Relaxed surfaces of GaGeAsO6 (P312)

Miller indices refer to the conventional cell with roughly a = 4.8 Å, c = 4.2 Å. A slab's termination, or an adsorbate's site, needn't be the most stable one. Unless it was free, the lattice is the bulk crystal's, which may come from another functional.

A (0001) slab (6 As, 6 Ga, 6 Ge and 36 O atoms), relaxed in r2SCAN+rVV10:
54
Lattice="4.771 0 0 0 8.2636 0 0 0 26.7681" pbc="T T F"
O 1.787 0.024 8.01
O 3.858 1.512 7.986
O 4.096 4.153 8.039
O 3.879 6.711 7.986
O 1.517 2.576 8.051
O 1.444 5.666 8.059
Ga 0.004 8.246 8.417
As 2.373 1.463 9.036
Ge 0.012 2.828 9
As 4.767 5.418 8.975
Ge 2.365 6.8 9.069
O 3.213 0.031 9.981
O 0.784 1.313 10.026
O 0.722 6.958 10.022
O 3.205 2.666 10.102
O 0.737 4.164 10.13
O 3.254 5.559 10.109
Ga 2.397 4.134 11.173
Ga 4.77 -0.001 11.358
O 1.692 0.032 12.374
O 3.906 1.431 12.381
O 1.579 2.656 12.358
O 4.051 4.164 12.373
O 1.518 5.588 12.361
O 3.949 6.805 12.386
As 2.383 1.38 13.403
Ge 0.009 2.757 13.359
As 0.003 5.512 13.365
Ge 2.377 6.889 13.409
O 3.106 0.033 14.395
O 0.867 1.456 14.407
O 3.207 2.673 14.382
O 0.694 4.164 14.394
O 3.25 5.563 14.387
O 0.807 6.788 14.41
Ga 2.387 4.131 15.41
Ga 4.759 0.002 15.595
O 1.649 0.032 16.638
O 3.902 1.427 16.66
O 1.664 2.826 16.746
O 1.601 5.445 16.742
O 3.951 6.798 16.666
O 3.943 4.163 16.787
Ge 0.021 2.668 17.699
As 0.012 5.594 17.732
As 2.389 1.287 17.793
Ge 2.374 6.96 17.768
Ga 2.381 4.115 18.351
O 3.061 0.022 18.729
O 0.942 1.534 18.709
O 0.869 6.708 18.717
O 3.278 2.579 18.782
O 0.599 4.156 18.758
O 3.299 5.644 18.782

A (2-1-12) slab (14 As, 14 Ga, 14 Ge and 84 O atoms), relaxed in r2SCAN+rVV10:
126
Lattice="8.2636 0 0 0 12.8135 0 0 0 25.9493" pbc="T T F"
O 4.002 1.561 7.01
O 4.128 8.09 7.032
O 2.449 6.236 7.699
O 5.755 12.463 7.696
O 5.399 5.85 7.802
O 2.873 12.119 7.848
As 2.965 0.955 8.208
Ge 5.555 1.317 8.173
Ga 3.834 4.994 8.205
Ge 5.371 7.554 8.214
As 2.781 7.828 8.197
O 2.483 9.553 8.249
O 5.815 3.093 8.274
O 2.809 3.508 8.253
Ga 4.489 11.237 8.282
O 0.06 3.548 8.446
O 5.559 9.696 8.411
O 8.135 9.962 8.527
O 1.505 1.374 8.988
O 6.849 7.77 9.238
O 7.064 1.314 9.316
O 1.291 7.768 9.35
O 4.181 1.221 9.48
Ge 1.515 3.329 9.453
O 4.032 7.705 9.504
As 7.045 3.226 9.588
Ge 1.257 9.641 9.638
As 6.852 9.647 9.656
Ga 0.018 6.437 9.921
O 6.868 5.069 9.956
O 1.409 11.528 10.029
O 6.738 11.463 10.046
Ga 8.174 12.751 9.956
O 1.492 5.136 10.056
O 4.086 5.18 10.162
O 4.102 11.523 10.182
O 0.058 3.053 10.884
O 5.647 3.135 10.909
O 2.703 3.168 10.971
O 5.572 9.512 11.019
O 8.169 9.48 10.966
O 2.626 9.603 10.994
Ga 4.151 1.836 11.346
Ge 5.541 4.953 11.277
As 2.705 11.373 11.334
As 2.749 4.97 11.355
Ga 4.098 8.207 11.397
Ge 5.484 11.34 11.411
O 2.665 0.387 11.59
O 2.677 6.804 11.636
O 5.599 6.829 11.635
O 5.59 0.415 11.656
O 8.225 0.509 11.753
O 8.213 6.935 11.753
O 4.111 4.811 12.567
O 1.457 4.897 12.638
O 6.826 4.94 12.635
O 4.061 11.23 12.605
O 1.441 11.314 12.642
O 6.817 11.346 12.708
Ge 1.396 0.348 12.946
As 6.847 0.348 12.946
Ga 8.256 3.549 12.866
Ge 1.379 6.754 12.946
As 6.835 6.754 12.946
Ga 8.256 9.96 13.027
O 6.817 2.163 13.185
O 1.441 2.195 13.251
O 4.061 2.279 13.287
O 1.457 8.612 13.254
O 6.826 8.569 13.258
O 4.111 8.697 13.326
O 8.225 0.186 14.139
O 8.213 6.574 14.14
O 5.59 0.28 14.237
O 2.665 0.308 14.303
O 2.677 6.705 14.256
O 5.599 6.679 14.257
Ge 5.484 2.168 14.482
Ga 4.098 5.302 14.496
As 2.749 8.539 14.538
Ga 4.151 11.673 14.547
As 2.705 2.136 14.559
Ge 5.541 8.556 14.615
O 2.626 3.906 14.899
O 5.572 3.996 14.874
O 8.169 4.029 14.927
O 2.703 10.341 14.921
O 5.647 10.374 14.984
O 0.058 10.456 15.009
O 4.102 1.986 15.711
O 4.086 8.329 15.731
O 6.738 2.046 15.846
O 1.492 8.372 15.837
Ga 8.174 0.758 15.937
O 1.409 1.981 15.864
O 6.868 8.44 15.937
Ga 0.018 7.072 15.972
As 6.852 3.862 16.236
Ge 1.257 3.868 16.255
As 7.045 10.283 16.305
O 4.032 5.804 16.389
Ge 1.515 10.18 16.44
O 4.181 12.288 16.412
O 1.291 5.741 16.542
O 7.064 12.195 16.577
O 6.849 5.739 16.654
O 1.505 12.135 16.905
O 8.135 3.546 17.365
O 0.06 9.961 17.446
O 5.559 3.812 17.482
Ga 4.489 2.272 17.611
O 2.483 3.956 17.644
O 2.809 10.001 17.64
O 5.815 10.416 17.619
As 2.781 5.681 17.696
Ge 5.371 5.955 17.678
Ga 3.834 8.515 17.687
Ge 5.555 12.192 17.72
As 2.965 12.553 17.685
O 2.873 1.389 18.045
O 5.399 7.659 18.09
O 5.755 1.045 18.197
O 2.449 7.272 18.194
O 4.128 5.419 18.86
O 4.002 11.948 18.882

A (0001) slab (10 As, 10 Ga, 10 Ge and 60 O atoms), relaxed in r2SCAN+rVV10 with the first 32 atoms held:
90
Lattice="4.771 0 0 0 8.2636 0 0 0 35.3202" pbc="T T F"
O 3.101 0.029 14.392
O 0.861 1.432 14.392
O 3.195 2.671 14.392
O 0.715 4.161 14.392
O 3.246 5.564 14.392
O 0.81 6.802 14.392
Ga 0 0 15.522
Ga 2.385 4.132 15.522
O 1.67 0.029 16.652
O 3.91 1.432 16.652
O 1.576 2.671 16.652
O 4.056 4.161 16.652
O 1.525 5.564 16.652
O 3.961 6.802 16.652
As 2.385 1.377 17.66
Ge 0 2.755 17.66
As 0 5.509 17.66
Ge 2.385 6.886 17.66
O 3.101 0.029 18.668
O 0.861 1.432 18.668
O 3.195 2.671 18.668
O 0.715 4.161 18.668
O 3.246 5.564 18.668
O 0.81 6.802 18.668
Ga 0 0 19.798
Ga 2.385 4.132 19.798
O 1.67 0.029 20.928
O 3.91 1.432 20.928
O 1.576 2.671 20.928
O 4.056 4.161 20.928
O 1.525 5.564 20.928
O 3.961 6.802 20.928
O 1.785 0.022 8.008
O 3.856 1.511 7.985
O 4.093 4.152 8.04
O 3.878 6.708 7.985
O 1.515 2.575 8.05
O 1.442 5.662 8.058
Ga 0.003 8.245 8.417
As 2.372 1.461 9.034
Ge 0.01 2.826 8.999
As 4.765 5.416 8.976
Ge 2.364 6.797 9.067
O 3.213 0.029 9.979
O 0.783 1.31 10.024
O 0.721 6.955 10.02
O 3.202 2.664 10.102
O 0.734 4.161 10.13
O 3.252 5.557 10.108
Ga 2.393 4.132 11.176
Ga 0.002 8.262 11.358
O 1.701 0.03 12.364
O 3.908 1.434 12.382
O 1.571 2.651 12.358
O 4.049 4.161 12.378
O 1.514 5.584 12.357
O 3.954 6.8 12.384
As 2.384 1.384 13.392
Ge 0.004 2.762 13.375
As 0.002 5.502 13.375
Ge 2.382 6.879 13.393
As 2.384 1.37 21.945
Ge 0.003 2.747 21.927
As 0.001 5.516 21.928
Ge 2.382 6.894 21.945
O 3.107 0.029 22.942
O 3.202 2.669 22.937
O 3.249 5.566 22.938
O 0.871 1.453 22.964
O 0.685 4.161 22.956
O 0.815 6.783 22.962
Ga 2.384 4.13 23.963
Ga 4.763 0 24.144
O 1.651 0.029 25.191
O 3.904 1.425 25.212
O 3.954 6.796 25.218
O 1.664 2.824 25.3
O 3.943 4.161 25.341
O 1.603 5.442 25.296
As 2.391 1.284 26.344
Ge 0.022 2.666 26.253
As 0.014 5.592 26.286
Ge 2.376 6.958 26.321
Ga 2.383 4.113 26.903
O 3.063 0.02 27.28
O 0.944 1.53 27.262
O 3.279 2.577 27.335
O 0.6 4.154 27.312
O 3.3 5.643 27.336
O 0.87 6.707 27.27
